Relaxed structures: Fm-3m RbI(100) on I-42m Zr3GeO8(001)

1 cell of RbI(100) on 1 of Zr3GeO8(001), with [01-1] along [100]; the film is strained by −3.2% and −3.2% in the plane and +0.4% along its normal. The learned potential PET-MAD placed the film on the substrate, for up to three pairs of terminations. DFT then relaxed up to 6 Å on each side of the interface, with the rest of the substrate held and the rest of the film rigid, and the same atoms of each slab alone.

The interface (4 Ge, 5 I, 32 O, 5 Rb and 12 Zr atoms), relaxed in r2SCAN+rVV10:
58
Lattice="5.0088 0 0 0 5.0088 0 0 0 51.2" pbc="T T F"
O 1.163 1.177 6.886
O 3.839 3.853 6.887
Zr 2.498 0.009 7.844
Zr 5.004 2.514 7.845
O 3.505 1.508 8.736
O 1.502 3.511 8.735
O 1.074 1.077 9.562
O 3.936 3.934 9.562
Zr 2.503 2.506 10.448
Ge 0 0 10.473
O 3.93 1.078 11.385
O 1.079 3.932 11.385
O 1.519 1.519 12.128
O 3.49 3.49 12.128
Zr 2.504 0 13.08
Zr 0 2.504 13.08
O 4.023 0.986 14.031
O 0.986 4.023 14.031
O 1.435 1.435 14.756
O 3.573 3.573 14.756
Zr 0 0 15.693
Ge 2.504 2.504 15.693
O 3.573 1.435 16.63
O 1.435 3.573 16.63
O 0.986 0.986 17.355
O 4.023 4.023 17.355
Zr 2.504 0 18.307
Zr 0 2.504 18.307
O 3.49 1.519 19.259
O 1.519 3.49 19.259
O 1.069 1.069 19.983
O 3.94 3.94 19.983
Ge 0 0 20.92
Zr 2.504 2.504 20.92
O 3.94 1.071 21.84
O 1.071 3.94 21.84
O 1.528 1.528 22.616
O 3.484 3.484 22.608
Zr 5.007 2.504 23.543
Zr 2.504 5.007 23.543
O 4.035 0.973 24.447
O 0.972 4.035 24.447
O 1.404 1.404 25.333
O 3.604 3.604 25.307
Zr 5.001 5.001 26.147
Ge 2.511 2.511 26.218
O 3.63 1.397 27.013
O 1.396 3.63 27.013
Rb 2.197 2.195 29.627
I 4.689 4.688 29.588
I 2.209 2.186 33.277
Rb 4.713 4.69 33.267
Rb 2.202 2.179 36.938
I 4.707 4.683 36.938
I 2.199 2.182 40.607
Rb 4.717 4.693 40.614
Rb 2.203 2.183 44.267
I 4.706 4.686 44.284

The strained slab of Fm-3m RbI(100) alone (5 I and 5 Rb atoms), relaxed in r2SCAN+rVV10:
10
Lattice="5.0088 0 0 0 5.0088 0 0 0 28" pbc="T T F"
I 4.699 4.718 6.646
Rb 2.197 2.211 6.7
I 2.203 2.185 10.346
Rb 4.709 4.688 10.319
Rb 2.193 2.17 14.008
I 4.698 4.674 14.008
I 2.191 2.173 17.676
Rb 4.708 4.684 17.684
Rb 2.194 2.174 21.337
I 4.697 4.678 21.354

The interface (4 Ge, 5 I, 32 O, 5 Rb and 12 Zr atoms), relaxed in r2SCAN+rVV10:
58
Lattice="5.0088 0 0 0 5.0088 0 0 0 51.2" pbc="T T F"
O 1.334 1.342 6.855
O 3.663 3.671 6.854
Ge 2.499 2.505 7.56
Zr 5.003 0.002 7.791
O 3.58 1.425 8.522
O 1.418 3.585 8.523
O 0.961 0.966 9.457
O 4.038 4.044 9.456
Zr 2.501 0.003 10.347
Zr 5.007 2.507 10.346
O 3.478 1.532 11.277
O 1.53 3.48 11.276
O 1.069 1.069 12.039
O 3.94 3.94 12.039
Ge 0 0 12.976
Zr 2.504 2.504 12.976
O 3.94 1.069 13.913
O 1.069 3.94 13.913
O 1.519 1.519 14.638
O 3.49 3.49 14.638
Zr 2.504 0 15.59
Zr 0 2.504 15.59
O 4.023 0.986 16.541
O 0.986 4.023 16.541
O 1.435 1.435 17.266
O 3.573 3.573 17.266
Zr 0 0 18.203
Ge 2.504 2.504 18.203
O 3.573 1.435 19.14
O 1.435 3.573 19.14
O 0.986 0.986 19.865
O 4.023 4.023 19.865
Zr 2.504 0 20.817
Zr 0 2.504 20.817
O 3.489 1.52 21.759
O 1.524 3.485 21.758
O 1.08 1.076 22.507
O 3.934 3.929 22.519
Ge 0.005 0 23.423
Zr 2.506 2.502 23.445
O 3.938 1.076 24.328
O 1.082 3.934 24.328
O 1.507 1.502 25.152
O 3.485 3.479 25.194
Zr 4.99 2.448 26.059
Zr 2.454 4.985 26.058
O 3.88 1.06 26.989
O 1.065 3.876 26.989
I 1.713 1.712 29.595
Rb 4.286 4.285 29.609
Rb 1.717 1.708 33.275
I 4.221 4.212 33.263
I 1.714 1.705 36.94
Rb 4.218 4.209 36.94
Rb 1.724 1.715 40.616
I 4.215 4.212 40.608
I 1.713 1.708 44.286
Rb 4.219 4.213 44.269
